Relaxed surfaces of Si2C2NAl (P63mc)

Miller indices refer to the conventional cell with roughly a = 3.1 Å, c = 15.1 Å. A slab's termination, or an adsorbate's site, needn't be the most stable one. Unless it was free, the lattice is the bulk crystal's, which may come from another functional.

A (10-10) slab (8 Al, 16 C, 8 N and 16 Si atoms), relaxed in r2SCAN:
48
Lattice="3.084 0 0 0 15.1158 0 0 0 22.8226" pbc="T T F"
C 1.542 1.916 7.025
C 1.542 6.954 7.028
N 1.542 11.762 7.029
Al 1.542 5.104 7.124
Si 1.542 0.184 7.207
Si 1.542 10.122 7.25
Al 0 12.502 7.729
Si 0 2.514 7.776
N 0 4.298 7.825
Si 0 7.483 7.808
C 0 14.486 7.766
C 0 9.413 7.875
Si 0 0.035 9.633
C 0 1.951 9.62
N 0 11.871 9.614
Al 0 5.011 9.651
C 0 6.984 9.681
Si 0 10.092 9.682
Si 1.542 2.527 10.498
N 1.542 4.317 10.525
Si 1.542 7.558 10.539
C 1.542 9.497 10.538
Al 1.542 12.546 10.493
C 1.542 14.536 10.473
Si 1.542 0 12.284
C 1.542 1.939 12.285
Al 1.542 4.988 12.329
Si 1.542 10.085 12.325
N 1.542 11.875 12.297
C 1.542 6.978 12.35
Si 0 2.534 13.14
C 0 14.542 13.141
N 0 4.313 13.208
Si 0 7.593 13.19
C 0 9.509 13.203
Al 0 12.569 13.172
C 0 1.855 14.948
Si 0 10.072 15.046
N 0 11.856 14.998
Si 0 15.041 15.014
Al 0 4.944 15.094
C 0 6.929 15.056
Si 1.542 2.564 15.572
Si 1.542 7.742 15.615
Al 1.542 12.661 15.699
N 1.542 4.204 15.794
C 1.542 9.473 15.798
C 1.542 14.511 15.794

A (11-20) slab (14 Al, 28 C, 14 N and 28 Si atoms), relaxed in r2SCAN:
84
Lattice="5.3416 0 0 0 15.1158 0 0 0 23.1719" pbc="T T F"
C 4.444 6.931 6.944
C 0.897 14.489 6.944
C 4.456 1.866 6.99
N 0.86 4.239 7.01
C 0.885 9.424 6.99
N 4.481 11.797 7.01
Al 4.588 5.079 7.086
Al 0.753 12.637 7.086
Si 4.656 0.111 7.206
Si 0.709 2.592 7.196
Si 0.685 7.669 7.206
Si 4.632 10.15 7.196
Al 1.8 4.979 8.448
Si 3.565 7.543 8.442
Al 3.542 12.537 8.448
Si 1.776 15.101 8.442
C 1.799 1.911 8.499
Si 3.559 2.513 8.461
N 3.566 4.301 8.474
C 1.794 6.956 8.489
C 3.542 9.469 8.499
Si 1.783 10.071 8.461
N 1.776 11.859 8.474
C 3.547 14.513 8.489
C 4.443 1.944 10.043
N 0.905 4.311 10.039
Al 4.46 4.993 10.042
C 4.442 6.981 10.038
C 0.898 9.502 10.043
N 4.436 11.869 10.039
Al 0.881 12.551 10.042
C 0.9 14.539 10.038
Si 4.459 0.008 10.055
Si 0.886 2.522 10.057
Si 0.882 7.566 10.055
Si 4.455 10.08 10.057
Si 1.778 0.003 11.586
C 1.787 1.935 11.586
Si 3.566 2.522 11.586
N 3.569 4.314 11.586
Al 1.787 4.989 11.586
C 1.784 6.973 11.586
Si 3.564 7.56 11.586
C 3.554 9.493 11.586
Si 1.776 10.08 11.586
N 1.772 11.872 11.586
Al 3.554 12.546 11.586
C 3.558 14.531 11.586
Si 4.459 0.008 13.117
C 4.443 1.944 13.129
Si 0.886 2.522 13.114
N 0.905 4.311 13.133
Al 4.46 4.993 13.13
C 4.442 6.981 13.134
Si 0.882 7.566 13.117
C 0.898 9.502 13.129
Si 4.455 10.08 13.114
N 4.436 11.869 13.133
Al 0.881 12.551 13.13
C 0.9 14.539 13.134
C 1.799 1.911 14.673
Si 3.559 2.513 14.711
N 3.566 4.301 14.698
Al 1.8 4.979 14.724
C 1.794 6.956 14.683
Si 3.565 7.543 14.73
C 3.542 9.469 14.673
Si 1.783 10.071 14.711
N 1.776 11.859 14.698
Al 3.542 12.537 14.724
C 3.547 14.513 14.683
Si 1.776 15.101 14.73
Si 4.656 0.111 15.966
Si 0.709 2.592 15.975
Si 0.685 7.669 15.966
Si 4.632 10.15 15.975
Al 4.588 5.079 16.086
Al 0.753 12.637 16.086
C 4.456 1.866 16.182
N 0.86 4.239 16.162
C 4.444 6.931 16.228
C 0.885 9.424 16.182
N 4.481 11.797 16.162
C 0.897 14.489 16.228

A (21-30) slab (22 Al, 44 C, 22 N and 44 Si atoms), relaxed in r2SCAN:
132
Lattice="8.1594 0 0 0 15.1158 0 0 0 24.3511" pbc="T T F"
C 1.765 6.931 6.946
C 1.763 1.869 6.983
N 1.784 11.782 7.001
Al 1.869 5.084 7.098
Si 1.924 0.123 7.218
Si 1.905 10.138 7.216
C 3.507 9.415 7.336
C 3.512 14.476 7.281
N 3.465 4.243 7.35
Al 3.346 12.623 7.397
Si 3.284 2.597 7.5
Si 3.261 7.66 7.52
C 7.011 1.913 8.027
C 6.996 6.949 7.994
N 7.006 11.792 8.034
Al 7.055 5.095 8.126
Si 7.075 0.175 8.227
Si 0.553 2.508 8.22
N 0.581 4.297 8.246
Si 0.549 7.497 8.214
Si 7.076 10.149 8.24
Al 0.54 12.519 8.181
C 0.562 14.498 8.226
C 0.578 9.432 8.27
Al 4.113 4.987 8.937
Si 4.101 10.066 8.946
Si 4.092 15.103 8.911
C 4.112 1.911 8.979
C 4.108 6.958 8.991
N 4.093 11.855 8.953
Si 5.85 2.518 9.283
N 5.842 4.302 9.313
Si 5.865 7.53 9.279
C 5.821 9.457 9.339
Al 5.834 12.534 9.261
C 5.827 14.511 9.301
Si 1.185 0.02 9.997
C 1.171 1.95 9.976
Al 1.186 4.999 9.988
C 1.173 6.984 9.99
Si 1.186 10.085 10.012
N 1.163 11.87 9.965
Si 2.914 2.523 10.331
N 2.934 4.311 10.322
Si 2.911 7.561 10.342
C 2.932 9.498 10.326
Al 2.909 12.547 10.311
C 2.929 14.537 10.303
Si 6.408 0.019 11.01
C 6.404 1.945 11.001
Al 6.416 5.002 11.013
C 6.406 6.981 11.017
Si 6.408 10.085 11.027
N 6.396 11.871 10.996
Si -0.001 2.522 11.321
N 0.009 4.316 11.331
Si 8.158 7.555 11.329
C 0 9.498 11.335
Al 8.154 12.544 11.314
C 8.158 14.536 11.315
Si 3.49 0.006 11.996
C 3.507 1.936 12.002
Al 3.505 4.991 12.009
C 3.507 6.974 12.021
Si 3.492 10.083 12.009
N 3.491 11.873 11.998
Si 5.25 2.525 12.342
C 5.235 9.494 12.35
Al 5.238 12.549 12.342
C 5.235 14.532 12.33
N 5.251 4.315 12.353
Si 5.252 7.564 12.355
C 0.583 1.94 13.016
Al 0.588 4.986 13.037
C 0.584 6.978 13.036
Si 0.583 10.08 13.03
N 0.573 11.874 13.02
Si 0.584 15.113 13.022
Si 2.334 2.527 13.324
Si 2.334 7.577 13.341
C 2.338 9.502 13.35
Al 2.326 12.56 13.339
C 2.336 14.539 13.334
N 2.346 4.313 13.356
Si 5.832 0.003 14.009
C 5.81 1.94 14.025
Al 5.833 4.989 14.041
C 5.813 6.979 14.048
Si 5.828 10.081 14.02
N 5.808 11.869 14.029
Si 7.557 2.527 14.34
N 7.579 4.312 14.387
Si 7.557 7.578 14.354
C 7.572 9.508 14.376
Al 7.557 12.557 14.363
C 7.569 14.542 14.361
C 2.921 1.899 15.013
C 2.915 6.953 15.05
N 2.9 11.86 15.039
Al 2.908 4.976 15.09
Si 2.892 10.076 15.068
Si 2.877 15.088 15.072
Si 4.641 2.508 15.405
N 4.649 4.297 15.398
Si 4.65 7.545 15.44
C 4.63 9.469 15.372
Al 4.629 12.544 15.414
C 4.634 14.516 15.36
C 0.004 1.874 16.081
Si 1.666 2.591 16.111
C 0.021 6.94 16.125
Si 1.667 7.733 16.124
Si 0.029 10.066 16.131
N 0.002 11.855 16.105
Si 0.034 15.055 16.137
Al 0.043 4.961 16.17
Al 1.688 12.653 16.225
N 1.736 4.234 16.317
C 1.731 9.471 16.325
C 1.746 14.507 16.357
Si 5.481 0.102 16.831
Si 5.458 10.155 16.851
C 5.235 1.857 17.015
Al 5.396 5.066 16.954
N 5.278 11.801 17.001
Si 6.837 2.581 17.135
C 5.23 6.918 17.07
Si 6.818 7.681 17.134
Al 6.873 12.642 17.253
N 6.959 4.224 17.35
C 6.979 9.427 17.368
C 6.978 14.489 17.405

A (20-21) slab (16 Al, 32 C, 16 N and 32 Si atoms), relaxed in r2SCAN with the first 39 atoms held:
96
Lattice="3.084 0 0 1.542 30.3493 0 0 0 25.2222" pbc="T T F"
Si 3.084 9.724 10.507
Si 1.542 2.117 10.728
N 3.084 11.51 10.664
N 1.542 3.903 10.886
Si 3.084 14.749 10.951
C 3.084 16.674 11.121
Si 1.542 7.142 11.172
C 1.542 9.067 11.342
Al 3.084 19.716 11.389
Al 1.542 12.109 11.611
C 3.084 21.693 11.564
C 1.542 14.086 11.786
Si 3.084 24.781 11.837
N 3.084 26.567 11.995
Si 1.542 17.174 12.059
N 1.542 18.96 12.216
Si 3.084 29.806 12.281
C 1.542 1.382 12.451
Si 1.542 22.199 12.503
Al 1.542 4.424 12.72
C 1.542 24.124 12.673
C 1.542 6.4 12.894
Al 1.542 27.166 12.941
C 1.542 29.143 13.116
Si 1.542 9.489 13.167
N 1.542 11.275 13.325
Si 3.084 1.882 13.389
N 3.084 3.668 13.547
Si 1.542 14.514 13.611
Si 3.084 6.907 13.833
C 1.542 16.439 13.781
C 3.084 8.832 14.003
Al 1.542 19.481 14.05
C 1.542 21.458 14.225
Al 3.084 11.874 14.272
C 3.084 13.851 14.446
Si 1.542 24.546 14.497
Si 3.084 16.939 14.719
N 1.542 26.332 14.655
Si 1.542 0.107 7.242
C 1.542 1.883 7.151
Al 1.542 4.934 7.557
C 1.542 6.803 7.625
C 1.542 29.735 7.772
Si 3.084 2.338 8.005
Si 1.542 9.973 8.105
N 1.542 11.627 8.068
N 3.084 4.123 8.221
Si 3.084 7.276 8.442
C 1.542 16.855 8.531
Si 1.542 15.117 8.563
C 3.084 9.205 8.655
Al 3.084 12.288 8.844
Al 1.542 20.018 8.885
C 1.542 21.864 8.938
C 3.084 14.259 9.053
Si 3.084 17.388 9.333
N 1.542 26.707 9.446
N 3.084 19.157 9.52
Si 1.542 25.069 9.463
Si 1.542 30.05 9.623
Si 3.084 22.35 9.744
C 3.084 1.632 9.812
C 3.084 24.264 9.979
Al 3.084 4.66 10.078
Al 3.084 27.425 10.185
C 3.084 6.638 10.266
C 3.084 29.385 10.446
N 3.084 18.733 14.899
Si 1.542 29.505 14.99
C 3.084 1.076 15.136
Si 3.084 21.972 15.113
C 3.084 23.852 15.288
Al 3.084 4.138 15.47
C 3.084 6.111 15.62
Al 3.084 26.959 15.653
C 3.084 28.875 15.673
Si 1.542 1.744 15.802
Si 3.084 9.234 15.888
N 3.084 11.017 16.023
N 1.542 3.363 16.133
Si 1.542 6.87 16.25
Si 3.084 14.186 16.346
C 3.084 16.127 16.459
C 1.542 8.576 16.59
Al 1.542 11.756 16.795
Al 3.084 19.201 16.816
C 3.084 21.209 16.963
C 1.542 13.592 17.081
Si 1.542 16.79 17.136
Si 3.084 24.273 17.085
N 3.084 26.019 17.338
N 1.542 18.417 17.466
Si 1.542 21.963 17.602
C 1.542 23.71 17.929
Al 1.542 25.897 18.487
